Relaxed structures from a DFT study of Cu at the coincidence interface of Al(111) with Ti-terminated TiN(111)

They can include metastable forms and reference structures, such as a clean host or a free molecule. Learned potentials proposed many of the starting structures, and made any amorphous part.

A periodic cell (Al76CuN36Ti48), relaxed in r2SCAN with the first 37 atoms held:
161
Lattice="9.8873 2.4465 0 -7.0623 7.3394 0 0 0 23.5013" pbc="T T T"
N 0.51 1.651 18.989
N 8.289 2.084 19.009
N -2.309 2.472 18.959
N 5.453 2.889 18.996
N 2.589 3.69 18.996
N -0.232 4.516 18.959
N -3.041 5.292 18.959
N 4.726 5.708 18.989
N -5.85 6.094 19.009
N 1.867 6.548 19.009
N -0.931 7.368 18.989
N -3.736 8.148 18.996
Ti -0.648 2.906 20.138
Ti -3.495 3.637 20.138
Ti -1.439 5.737 20.138
Ti 3.514 6.868 20.136
Ti -6.95 7.361 20.136
Ti 0.68 7.838 20.136
Ti 4.964 1.277 20.159
Ti 2.175 2.038 20.159
Ti 7.121 3.331 20.173
Ti 4.229 4.073 20.159
Ti 1.371 4.913 20.173
Ti -4.187 6.482 20.173
Al 6.525 2.104 22.445
Al 3.789 2.462 22.415
Al 0.879 2.618 22.442
Al 5.379 4.905 22.442
Al 2.732 5.011 22.445
Al -1.953 7.204 22.442
Al -4.951 7.612 22.445
Al -1.913 2.465 22.463
Al -0.424 4.862 22.463
Al -3.245 4.953 22.463
Al 9.144 2.446 22.593
Al 1.126 7.108 22.593
Al 3.923 7.619 22.593
Al 5.184 1.644 1.293
Al -0.467 1.655 1.299
Al 2.371 1.686 1.292
Al -1.858 4.104 1.293
Al 1 4.108 1.275
Al 3.818 4.098 1.294
Al 6.601 4.076 1.284
Al -0.434 6.534 1.3
Al -3.291 6.58 1.28
Al 5.212 6.571 1.308
Al 2.434 6.541 1.353
Al -6.118 6.601 1.355
Al 0.932 8.954 1.356
Al 0.978 0.873 3.62
Al -0.437 3.297 3.589
Al 2.388 3.293 3.619
Al 5.194 3.301 3.615
Al 8.01 3.305 3.602
Al 0.975 5.725 3.612
Al 3.801 5.73 3.627
Al 6.615 5.744 3.59
Al -4.665 5.762 3.603
Al -1.849 5.753 3.589
Al -3.263 8.209 3.613
Al -0.462 8.192 3.622
Al 2.381 8.192 3.629
Al -1.858 2.513 5.912
Al 6.596 2.5 5.925
Al 9.438 2.519 5.884
Al -3.254 4.94 5.908
Al -0.448 4.937 5.915
Al 5.214 4.938 5.947
Al -4.668 7.408 5.92
Al -1.866 7.386 5.936
Al 0.959 7.374 5.892
Al 3.816 7.385 5.892
Al 0.967 2.518 5.952
Al 3.795 2.502 5.983
Al 2.382 4.926 5.955
Al -6.109 6.622 8.121
Al 2.464 6.591 8.141
Al 0.951 8.973 8.119
Al -0.512 1.673 8.205
Al 6.614 4.115 8.242
Al -0.393 6.513 8.221
Al -3.278 6.599 8.242
Al 5.269 6.64 8.218
Al 5.2 1.616 8.294
Al 2.333 1.728 8.298
Al -1.821 4.136 8.288
Al 0.987 4.142 8.323
Al 3.853 4.149 8.312
Al 0.539 1.628 10.646
Al -2.248 2.542 10.619
Al 5.463 2.966 10.626
Al 2.485 3.669 10.641
Cu -0.298 4.563 10.553
Al -2.975 5.27 10.627
Al 4.654 5.722 10.642
Al -3.686 8.122 10.628
Al 8.315 2.106 10.669
Al 1.724 6.484 10.653
Al -0.91 7.412 10.657
Al 4.046 8.506 10.663
Ti 4.968 1.261 12.848
Ti 4.245 4.095 12.844
Ti 0.03 0.021 12.863
Ti 2.151 2.048 12.853
Ti -0.677 2.881 12.865
Ti 7.08 3.296 12.85
Ti -3.523 3.69 12.855
Ti 1.42 4.905 12.873
Ti -1.386 5.736 12.869
Ti -4.212 6.543 12.852
Ti 3.535 6.95 12.857
Ti 0.726 7.784 12.868
N 1.676 0.422 14.027
N -1.15 1.252 14.013
N 6.615 1.663 14.025
N 3.788 2.467 14.029
N 0.968 3.273 14.021
N -1.867 4.099 14.009
N 5.898 4.507 14.019
N -4.696 4.91 14.016
N 3.067 5.316 14.019
N 0.256 6.145 14.02
N -2.562 6.954 14.015
N 2.374 8.179 14.026
Ti 3.32 0.831 15.238
Ti 0.498 1.652 15.239
Ti 8.266 2.067 15.238
Ti -2.331 2.469 15.234
Ti 5.438 2.878 15.235
Ti 2.607 3.689 15.24
Ti -0.217 4.508 15.233
Ti -3.041 5.315 15.235
Ti 4.721 5.725 15.234
Ti -5.864 6.131 15.236
Ti 1.897 6.548 15.241
Ti -0.918 7.364 15.24
N 0.028 0.016 16.508
N 4.967 1.248 16.509
N 2.146 2.052 16.51
N -0.681 2.872 16.497
N 7.087 3.286 16.504
N -3.515 3.685 16.497
N 4.254 4.095 16.509
N 1.429 4.913 16.504
N -1.394 5.732 16.497
N -4.214 6.537 16.504
N 3.548 6.946 16.508
N 0.727 7.775 16.51
Ti -1.147 1.236 17.779
Ti 6.619 1.661 17.774
Ti 3.789 2.464 17.775
Ti 0.967 3.275 17.773
Ti -1.861 4.094 17.762
Ti 5.903 4.502 17.771
Ti -4.693 4.904 17.776
Ti 3.069 5.316 17.776
Ti 0.256 6.142 17.779
Ti -2.566 6.953 17.774
Ti -5.385 7.753 17.774
Ti 2.376 8.171 17.78

A periodic cell (Al76CuN36Ti48), relaxed in r2SCAN with the first 37 atoms held:
161
Lattice="9.8873 2.4465 0 -7.0623 7.3394 0 0 0 23.5013" pbc="T T T"
N 0.51 1.651 18.989
N 8.289 2.084 19.009
N -2.309 2.472 18.959
N 5.453 2.889 18.996
N 2.589 3.69 18.996
N -0.232 4.516 18.959
N -3.041 5.292 18.959
N 4.726 5.708 18.989
N -5.85 6.094 19.009
N 1.867 6.548 19.009
N -0.931 7.368 18.989
N -3.736 8.148 18.996
Ti -0.648 2.906 20.138
Ti -3.495 3.637 20.138
Ti -1.439 5.737 20.138
Ti 3.514 6.868 20.136
Ti -6.95 7.361 20.136
Ti 0.68 7.838 20.136
Ti 4.964 1.277 20.159
Ti 2.175 2.038 20.159
Ti 7.121 3.331 20.173
Ti 4.229 4.073 20.159
Ti 1.371 4.913 20.173
Ti -4.187 6.482 20.173
Al 6.525 2.104 22.445
Al 3.789 2.462 22.415
Al 0.879 2.618 22.442
Al 5.379 4.905 22.442
Al 2.732 5.011 22.445
Al -1.953 7.204 22.442
Al -4.951 7.612 22.445
Al -1.913 2.465 22.463
Al -0.424 4.862 22.463
Al -3.245 4.953 22.463
Al 9.144 2.446 22.593
Al 1.126 7.108 22.593
Al 3.923 7.619 22.593
Al -0.464 1.648 1.3
Al 5.187 1.635 1.291
Al 2.375 1.679 1.29
Al -1.859 4.098 1.292
Al 1.004 4.101 1.273
Al 3.82 4.092 1.292
Al 6.603 4.067 1.283
Al -0.432 6.528 1.299
Al -3.29 6.572 1.283
Al 5.212 6.562 1.305
Al 2.436 6.535 1.352
Al -6.115 6.593 1.354
Al 0.935 8.946 1.354
Al 0.982 0.858 3.617
Al -0.434 3.286 3.582
Al 2.395 3.283 3.614
Al 5.198 3.285 3.607
Al 8.016 3.292 3.599
Al -4.668 5.746 3.607
Al -1.849 5.741 3.584
Al 0.981 5.716 3.608
Al 3.804 5.722 3.628
Al 6.617 5.732 3.584
Al -3.258 8.193 3.606
Al -0.451 8.176 3.621
Al 2.389 8.178 3.632
Al -1.852 2.494 5.897
Al 0.979 2.494 5.926
Al 6.604 2.481 5.913
Al 9.446 2.501 5.886
Al -3.252 4.924 5.903
Al -0.442 4.921 5.898
Al 5.223 4.919 5.93
Al -4.666 7.388 5.913
Al -1.861 7.371 5.924
Al 0.979 7.356 5.912
Al 3.805 7.357 5.934
Al 3.801 2.48 5.969
Al 2.397 4.927 5.958
Al -6.098 6.619 8.128
Al 0.957 8.964 8.123
Al -0.504 1.67 8.196
Al 1.009 4.111 8.236
Al 6.621 4.092 8.217
Al -0.376 6.501 8.2
Al -3.265 6.58 8.223
Al 5.277 6.612 8.219
Al 5.216 1.591 8.295
Al 2.345 1.71 8.291
Al -1.829 4.122 8.262
Al 3.867 4.114 8.28
Al 2.477 6.568 8.288
Al 0.544 1.577 10.64
Al -2.266 2.496 10.604
Al 5.464 2.979 10.619
Al 2.51 3.711 10.618
Al -0.215 4.615 10.618
Al -3.035 5.277 10.614
Al 4.512 5.728 10.629
Al -3.667 8.112 10.617
Cu 1.817 6.57 10.711
Al -0.824 7.416 10.653
Al 3.969 8.474 10.672
Al 1.27 9.378 10.683
Ti 4.968 1.258 12.841
Ti 2.15 2.055 12.84
Ti -0.682 2.88 12.847
Ti 7.084 3.294 12.849
Ti -3.525 3.687 12.839
Ti 4.248 4.094 12.848
Ti -4.216 6.549 12.847
Ti 0.028 0.026 12.874
Ti 1.43 4.914 12.876
Ti -1.399 5.74 12.856
Ti 3.539 6.951 12.891
Ti 0.729 7.778 12.896
N 1.676 0.428 14.026
N -1.152 1.25 14.019
N 6.616 1.66 14.023
N 3.789 2.467 14.024
N 0.967 3.283 14.014
N -1.869 4.099 14.006
N 5.9 4.505 14.016
N -4.694 4.911 14.013
N 3.076 5.315 14.028
N 0.249 6.139 14.022
N -2.57 6.959 14.018
N 2.376 8.183 14.034
Ti 3.318 0.835 15.233
Ti 0.497 1.658 15.234
Ti 8.268 2.065 15.246
Ti -2.331 2.468 15.228
Ti 5.44 2.873 15.234
Ti 2.611 3.692 15.24
Ti -0.218 4.512 15.236
Ti -3.047 5.317 15.229
Ti 4.726 5.724 15.238
Ti -5.866 6.134 15.244
Ti 1.9 6.548 15.243
Ti -0.923 7.361 15.241
N 0.029 0.019 16.511
N 4.966 1.249 16.508
N 2.145 2.054 16.509
N -0.682 2.873 16.496
N 7.086 3.287 16.504
N -3.512 3.686 16.496
N 4.255 4.094 16.509
N 1.428 4.912 16.505
N -1.396 5.731 16.497
N -4.212 6.538 16.504
N 3.549 6.947 16.51
N 0.726 7.774 16.511
Ti -1.147 1.237 17.777
Ti 6.619 1.662 17.777
Ti 3.788 2.464 17.774
Ti 0.967 3.275 17.773
Ti -1.861 4.094 17.759
Ti 5.902 4.502 17.771
Ti -4.693 4.904 17.778
Ti 3.068 5.316 17.777
Ti 0.256 6.142 17.779
Ti -2.566 6.953 17.771
Ti -5.384 7.753 17.774
Ti 2.376 8.172 17.785

A periodic cell (Al77N36Ti48), relaxed in r2SCAN with the first 37 atoms held:
161
Lattice="9.8873 2.4465 0 -7.0623 7.3394 0 0 0 23.5013" pbc="T T T"
N 0.51 1.651 18.989
N 8.289 2.084 19.009
N -2.309 2.472 18.959
N 5.453 2.889 18.996
N 2.589 3.69 18.996
N -0.232 4.516 18.959
N -3.041 5.292 18.959
N 4.726 5.708 18.989
N -5.85 6.094 19.009
N 1.867 6.548 19.009
N -0.931 7.368 18.989
N -3.736 8.148 18.996
Ti -0.648 2.906 20.138
Ti -3.495 3.637 20.138
Ti -1.439 5.737 20.138
Ti 3.514 6.868 20.136
Ti -6.95 7.361 20.136
Ti 0.68 7.838 20.136
Ti 4.964 1.277 20.159
Ti 2.175 2.038 20.159
Ti 7.121 3.331 20.173
Ti 4.229 4.073 20.159
Ti 1.371 4.913 20.173
Ti -4.187 6.482 20.173
Al 6.525 2.104 22.445
Al 3.789 2.462 22.415
Al 0.879 2.618 22.442
Al 5.379 4.905 22.442
Al 2.732 5.011 22.445
Al -1.953 7.204 22.442
Al -4.951 7.612 22.445
Al -1.913 2.465 22.463
Al -0.424 4.862 22.463
Al -3.245 4.953 22.463
Al 9.144 2.446 22.593
Al 1.126 7.108 22.593
Al 3.923 7.619 22.593
Al -0.475 1.647 1.297
Al 5.176 1.633 1.288
Al 2.362 1.675 1.287
Al -1.868 4.095 1.29
Al 0.993 4.098 1.273
Al 3.81 4.087 1.29
Al 6.594 4.064 1.279
Al -0.442 6.526 1.295
Al -3.302 6.57 1.276
Al 5.203 6.56 1.301
Al 0.924 8.945 1.349
Al 2.426 6.531 1.35
Al -6.128 6.591 1.351
Al 0.96 0.853 3.615
Al -0.453 3.28 3.583
Al 2.374 3.276 3.605
Al 5.181 3.281 3.603
Al 7.997 3.287 3.597
Al -4.682 5.746 3.596
Al -1.869 5.739 3.581
Al 0.96 5.713 3.6
Al 3.789 5.718 3.614
Al 6.599 5.727 3.581
Al -3.279 8.19 3.604
Al -0.476 8.175 3.613
Al 2.366 8.178 3.62
Al -1.883 2.487 5.898
Al 0.949 2.484 5.926
Al 6.575 2.479 5.913
Al 9.413 2.494 5.884
Al -3.279 4.921 5.898
Al -0.472 4.913 5.896
Al 2.369 4.904 5.914
Al 5.191 4.916 5.925
Al -4.693 7.386 5.915
Al -1.887 7.367 5.923
Al 0.936 7.355 5.883
Al 3.79 7.367 5.885
Al 3.773 2.476 5.964
Al -6.144 6.598 8.125
Al 2.413 6.551 8.121
Al 0.919 8.955 8.121
Al -0.54 1.66 8.204
Al 0.97 4.099 8.229
Al 6.58 4.097 8.226
Al -0.427 6.493 8.199
Al -3.298 6.576 8.229
Al 5.22 6.618 8.197
Al 5.175 1.605 8.279
Al 2.314 1.695 8.283
Al -1.876 4.11 8.259
Al 3.823 4.128 8.277
Al 0.538 1.603 10.645
Al -2.288 2.5 10.62
Al 5.46 2.957 10.625
Al 2.528 3.672 10.624
Al -0.262 4.535 10.623
Al -3.027 5.279 10.626
Al 4.666 5.719 10.645
Al -0.893 7.432 10.646
Al -3.684 8.124 10.626
Al 8.315 2.114 10.672
Al -5.833 6.07 10.672
Al 1.835 6.562 10.674
Ti 4.248 4.1 12.849
Ti 0.03 0.022 12.87
Ti 4.969 1.26 12.85
Ti 2.149 2.057 12.85
Ti -0.679 2.876 12.859
Ti 7.083 3.293 12.859
Ti -3.515 3.693 12.858
Ti 1.431 4.914 12.86
Ti -1.389 5.741 12.859
Ti -4.21 6.549 12.86
Ti 3.547 6.952 12.87
Ti 0.729 7.781 12.871
N 1.677 0.427 14.029
N -1.151 1.246 14.023
N 6.615 1.662 14.028
N 3.789 2.47 14.028
N 0.968 3.28 14.023
N -1.861 4.101 14.016
N 5.902 4.508 14.022
N -4.688 4.914 14.023
N 3.076 5.32 14.029
N 0.258 6.143 14.024
N -2.564 6.96 14.024
N 2.377 8.178 14.031
Ti 3.319 0.836 15.24
Ti 0.497 1.652 15.239
Ti 8.267 2.063 15.243
Ti -2.328 2.467 15.236
Ti 5.439 2.877 15.239
Ti 2.611 3.692 15.239
Ti -0.214 4.51 15.237
Ti -3.04 5.32 15.237
Ti 4.729 5.727 15.239
Ti -5.862 6.133 15.243
Ti 1.903 6.548 15.243
Ti -0.919 7.365 15.24
N 0.029 0.017 16.51
N 4.968 1.249 16.51
N 2.146 2.055 16.51
N -0.679 2.874 16.498
N 7.088 3.286 16.505
N -3.511 3.686 16.498
N 4.255 4.095 16.51
N 1.43 4.913 16.505
N -1.392 5.732 16.498
N -4.212 6.539 16.506
N 3.549 6.947 16.51
N 0.728 7.773 16.51
Ti -1.146 1.237 17.779
Ti 6.62 1.662 17.777
Ti 3.789 2.464 17.777
Ti 0.968 3.275 17.774
Ti -1.861 4.094 17.763
Ti 5.903 4.502 17.774
Ti -4.693 4.904 17.779
Ti 3.069 5.316 17.777
Ti 0.257 6.142 17.779
Ti -2.566 6.953 17.774
Ti -5.384 7.753 17.777
Ti 2.377 8.172 17.784

A slab (Al77N36Ti48, net moment 7.2 μB), relaxed in r2SCAN with the first 37 atoms held:
161
Lattice="9.8873 2.4465 0 -7.0623 7.3394 0 0 0 34.39" pbc="T T F"
N 0.511 1.652 12.613
N 8.289 2.085 12.632
N -2.309 2.472 12.582
N 5.453 2.889 12.619
N 2.589 3.69 12.619
N -0.232 4.516 12.582
N -3.04 5.293 12.582
N 4.727 5.708 12.613
N -5.85 6.095 12.632
N 1.868 6.548 12.632
N -0.93 7.368 12.613
N -3.736 8.148 12.619
Ti 4.965 1.277 13.782
Ti 2.176 2.038 13.782
Ti -0.648 2.907 13.762
Ti 7.121 3.331 13.797
Ti -3.494 3.637 13.762
Ti 4.229 4.073 13.782
Ti 1.372 4.914 13.797
Ti -1.438 5.737 13.762
Ti -4.186 6.482 13.797
Ti 3.514 6.868 13.76
Ti -6.95 7.361 13.76
Ti 0.68 7.838 13.76
Al 3.79 2.463 16.039
Al 6.525 2.105 16.068
Al -1.913 2.465 16.087
Al 0.879 2.618 16.066
Al -0.423 4.862 16.087
Al 5.38 4.905 16.066
Al -3.244 4.954 16.087
Al 2.732 5.011 16.068
Al -1.952 7.204 16.066
Al -4.951 7.612 16.068
Al 9.144 2.446 16.217
Al 1.127 7.108 16.217
Al 3.923 7.62 16.217
Ti 0.024 0.018 6.502
Ti 4.966 1.243 6.5
Ti 2.142 2.056 6.5
Ti -0.682 2.871 6.5
Ti 7.083 3.28 6.501
Ti -3.51 3.687 6.501
Ti 4.259 4.094 6.5
Ti 1.435 4.91 6.501
Ti -1.39 5.727 6.501
Ti -4.214 6.543 6.502
Ti 3.553 6.948 6.502
Ti 0.728 7.766 6.502
N 1.672 0.422 7.645
N -1.152 1.24 7.642
N 6.615 1.65 7.645
N 3.789 2.463 7.647
N 0.965 3.279 7.644
N -1.861 4.094 7.641
N 5.908 4.502 7.644
N -4.687 4.908 7.643
N 3.08 5.317 7.646
N 0.257 6.135 7.643
N -2.567 6.949 7.644
N 2.377 8.172 7.644
Ti 3.318 0.832 8.865
Ti 0.497 1.647 8.862
Ti 8.265 2.056 8.863
Ti -2.329 2.461 8.86
Ti 5.438 2.871 8.864
Ti 2.612 3.687 8.865
Ti -0.212 4.505 8.86
Ti -3.04 5.316 8.86
Ti 4.729 5.723 8.862
Ti -5.863 6.13 8.864
Ti 1.904 6.543 8.864
Ti -0.92 7.359 8.862
N 0.029 0.014 10.134
N 4.968 1.244 10.135
N 2.145 2.052 10.135
N -0.679 2.871 10.124
N 7.089 3.282 10.13
N -3.511 3.683 10.124
N 4.256 4.093 10.135
N 1.431 4.912 10.131
N -1.392 5.729 10.124
N -4.214 6.536 10.131
N 3.549 6.945 10.134
N 0.728 7.77 10.134
Ti -1.145 1.236 11.402
Ti 6.62 1.66 11.4
Ti 3.79 2.463 11.402
Ti 0.968 3.274 11.397
Ti -1.86 4.093 11.385
Ti 5.904 4.5 11.398
Ti -4.692 4.904 11.402
Ti 3.07 5.315 11.4
Ti 0.258 6.141 11.402
Ti -2.565 6.952 11.397
Ti -5.383 7.752 11.4
Ti 2.377 8.171 11.407
Al -0.464 1.648 18.426
Al 5.185 1.633 18.418
Al 2.377 1.672 18.417
Al -1.859 4.094 18.412
Al 0.998 4.095 18.403
Al 3.814 4.09 18.42
Al 6.601 4.07 18.409
Al -0.436 6.524 18.422
Al -3.287 6.563 18.404
Al 5.213 6.558 18.426
Al 2.431 6.533 18.479
Al -6.112 6.59 18.48
Al 0.933 8.952 18.481
Al 0.962 0.853 20.743
Al -0.447 3.286 20.702
Al 2.38 3.284 20.735
Al 5.194 3.283 20.734
Al 8.01 3.286 20.723
Al -4.675 5.741 20.723
Al -1.866 5.731 20.702
Al 0.964 5.719 20.726
Al 3.802 5.724 20.747
Al 6.615 5.728 20.703
Al -3.278 8.185 20.733
Al -0.467 8.168 20.742
Al 2.377 8.177 20.751
Al -1.872 2.483 23.02
Al 0.948 2.488 23.045
Al 6.595 2.475 23.047
Al 9.422 2.493 23.035
Al -3.281 4.928 23.022
Al -0.458 4.92 23.017
Al 2.376 4.925 23.048
Al 5.199 4.931 23.045
Al -4.7 7.386 23.049
Al -1.873 7.365 23.043
Al 0.954 7.36 23.033
Al 3.791 7.379 23.036
Al 3.777 2.482 23.067
Al -0.527 1.675 25.346
Al -1.872 4.114 25.343
Al 0.974 4.113 25.326
Al 6.59 4.102 25.334
Al -0.427 6.5 25.335
Al -6.152 6.632 25.327
Al -3.296 6.581 25.331
Al 2.437 6.565 25.323
Al 0.916 8.947 25.32
Al 5.174 1.62 25.372
Al 2.334 1.708 25.37
Al 3.828 4.124 25.374
Al 5.223 6.627 25.36
Al 0.749 1.371 27.716
Al -2.084 2.448 27.662
Al 5.446 3.066 27.696
Al 2.422 3.581 27.681
Al -0.316 4.743 27.66
Al -3.131 5.136 27.67
Al 4.428 5.613 27.742
Al -0.813 7.684 27.728
Al -3.55 8.091 27.685
Al 8.417 2.139 27.898
Al 1.78 6.603 27.91
Al 4.081 8.384 27.877

A slab (Al76CuN36Ti48, net moment 7.2 μB), relaxed in r2SCAN with the first 37 atoms held:
161
Lattice="9.8873 2.4465 0 -7.0623 7.3394 0 0 0 34.39" pbc="T T F"
N 0.51 1.651 12.613
N 8.289 2.085 12.632
N -2.309 2.472 12.582
N 5.453 2.889 12.619
N 2.589 3.69 12.619
N -0.232 4.516 12.582
N -3.04 5.293 12.582
N 4.727 5.708 12.613
N -5.85 6.095 12.632
N 1.868 6.548 12.632
N -0.93 7.368 12.613
N -3.735 8.148 12.619
Ti 4.965 1.277 13.782
Ti 2.176 2.038 13.782
Ti -0.648 2.907 13.762
Ti 7.121 3.331 13.797
Ti -3.494 3.637 13.762
Ti 4.229 4.073 13.782
Ti 1.372 4.914 13.797
Ti -1.438 5.737 13.762
Ti -4.186 6.482 13.797
Ti 3.514 6.868 13.76
Ti -6.95 7.361 13.76
Ti 0.68 7.838 13.76
Al 3.79 2.463 16.039
Al 6.525 2.105 16.068
Al -1.913 2.465 16.087
Al 0.879 2.618 16.066
Al -0.423 4.862 16.087
Al 5.38 4.905 16.066
Al -3.244 4.954 16.087
Al 2.732 5.011 16.068
Al -1.952 7.204 16.066
Al -4.95 7.612 16.068
Al 9.144 2.447 16.217
Al 1.126 7.108 16.217
Al 3.923 7.62 16.217
Ti 0.024 0.018 6.502
Ti 4.966 1.243 6.5
Ti 2.143 2.056 6.5
Ti -0.682 2.871 6.501
Ti 7.084 3.28 6.501
Ti -3.509 3.687 6.501
Ti 4.259 4.094 6.5
Ti 1.436 4.91 6.501
Ti -1.39 5.728 6.501
Ti -4.214 6.543 6.502
Ti 3.553 6.948 6.502
Ti 0.728 7.766 6.502
N 1.673 0.423 7.645
N -1.152 1.24 7.643
N 6.616 1.65 7.645
N 3.79 2.463 7.647
N 0.965 3.279 7.644
N -1.86 4.094 7.641
N 5.908 4.502 7.644
N -4.687 4.908 7.643
N 3.081 5.317 7.645
N 0.258 6.135 7.643
N -2.567 6.949 7.644
N 2.377 8.172 7.644
Ti 3.319 0.832 8.865
Ti 0.497 1.647 8.862
Ti 8.265 2.056 8.863
Ti -2.329 2.461 8.86
Ti 5.438 2.871 8.864
Ti 2.612 3.687 8.865
Ti -0.212 4.505 8.86
Ti -3.04 5.316 8.86
Ti 4.729 5.723 8.862
Ti -5.863 6.13 8.863
Ti 1.904 6.543 8.863
Ti -0.92 7.359 8.862
N 0.029 0.014 10.134
N 4.968 1.244 10.135
N 2.145 2.052 10.135
N -0.679 2.871 10.125
N 7.09 3.282 10.13
N -3.511 3.683 10.124
N 4.256 4.093 10.135
N 1.431 4.912 10.131
N -1.391 5.729 10.125
N -4.214 6.535 10.131
N 3.549 6.945 10.134
N 0.729 7.77 10.134
Ti -1.146 1.236 11.402
Ti 6.62 1.66 11.4
Ti 3.79 2.462 11.402
Ti 0.968 3.274 11.397
Ti -1.861 4.093 11.385
Ti 5.904 4.5 11.398
Ti -4.692 4.904 11.402
Ti 3.07 5.315 11.4
Ti 0.258 6.141 11.402
Ti -2.565 6.952 11.397
Ti -5.383 7.752 11.4
Ti 2.378 8.171 11.406
Al -0.463 1.647 18.432
Al 5.173 1.637 18.415
Al 2.364 1.677 18.42
Al -1.859 4.095 18.412
Al 0.993 4.105 18.401
Al 3.804 4.097 18.422
Al 6.599 4.073 18.411
Al -0.443 6.532 18.433
Al -3.298 6.567 18.403
Al 5.209 6.563 18.43
Al 2.425 6.547 18.482
Al -6.116 6.596 18.486
Al 0.928 8.958 18.482
Al -0.454 3.282 20.71
Al 2.368 3.296 20.739
Al 5.18 3.293 20.728
Al 8.008 3.29 20.732
Al -1.884 5.737 20.701
Al 0.965 5.734 20.725
Al 3.797 5.736 20.749
Al 6.604 5.729 20.705
Al -4.69 5.752 20.733
Al -3.308 8.199 20.73
Al -0.481 8.191 20.735
Al 0.952 0.86 20.774
Al 2.378 8.194 20.759
Al 6.581 2.516 23.036
Al -3.305 4.918 23.034
Al -0.456 4.94 22.988
Al 2.376 4.935 23.036
Al -1.897 7.373 22.995
Al 0.929 7.401 22.99
Al -1.873 2.511 23.066
Al 0.96 2.51 23.093
Al 3.773 2.483 23.07
Al 9.402 2.504 23.09
Al 5.181 4.936 23.057
Al -4.704 7.368 23.095
Al 3.754 7.379 23.068
Cu -0.474 6.574 24.938
Al 5.143 1.546 25.315
Al -1.753 4.175 25.32
Al 2.257 6.664 25.306
Al 0.803 8.989 25.346
Al -0.456 1.726 25.394
Al 2.367 1.653 25.391
Al 6.582 4.099 25.382
Al 3.755 4.157 25.383
Al 0.984 4.263 25.351
Al -3.219 6.472 25.354
Al -6.171 6.578 25.389
Al 5.218 6.569 25.387
Al -0.467 6.562 27.418
Al 0.937 0.879 27.697
Al 6.051 2.137 27.742
Al -0.009 3.629 27.741
Al 5.182 4.94 27.683
Al 2.336 5.624 27.747
Al -3.25 7.67 27.734
Al 4.598 7.901 27.746
Al 1.874 8.466 27.73
Al 2.944 2.967 27.751
Al 8.003 4.037 27.757
Al -2.705 4.622 27.761
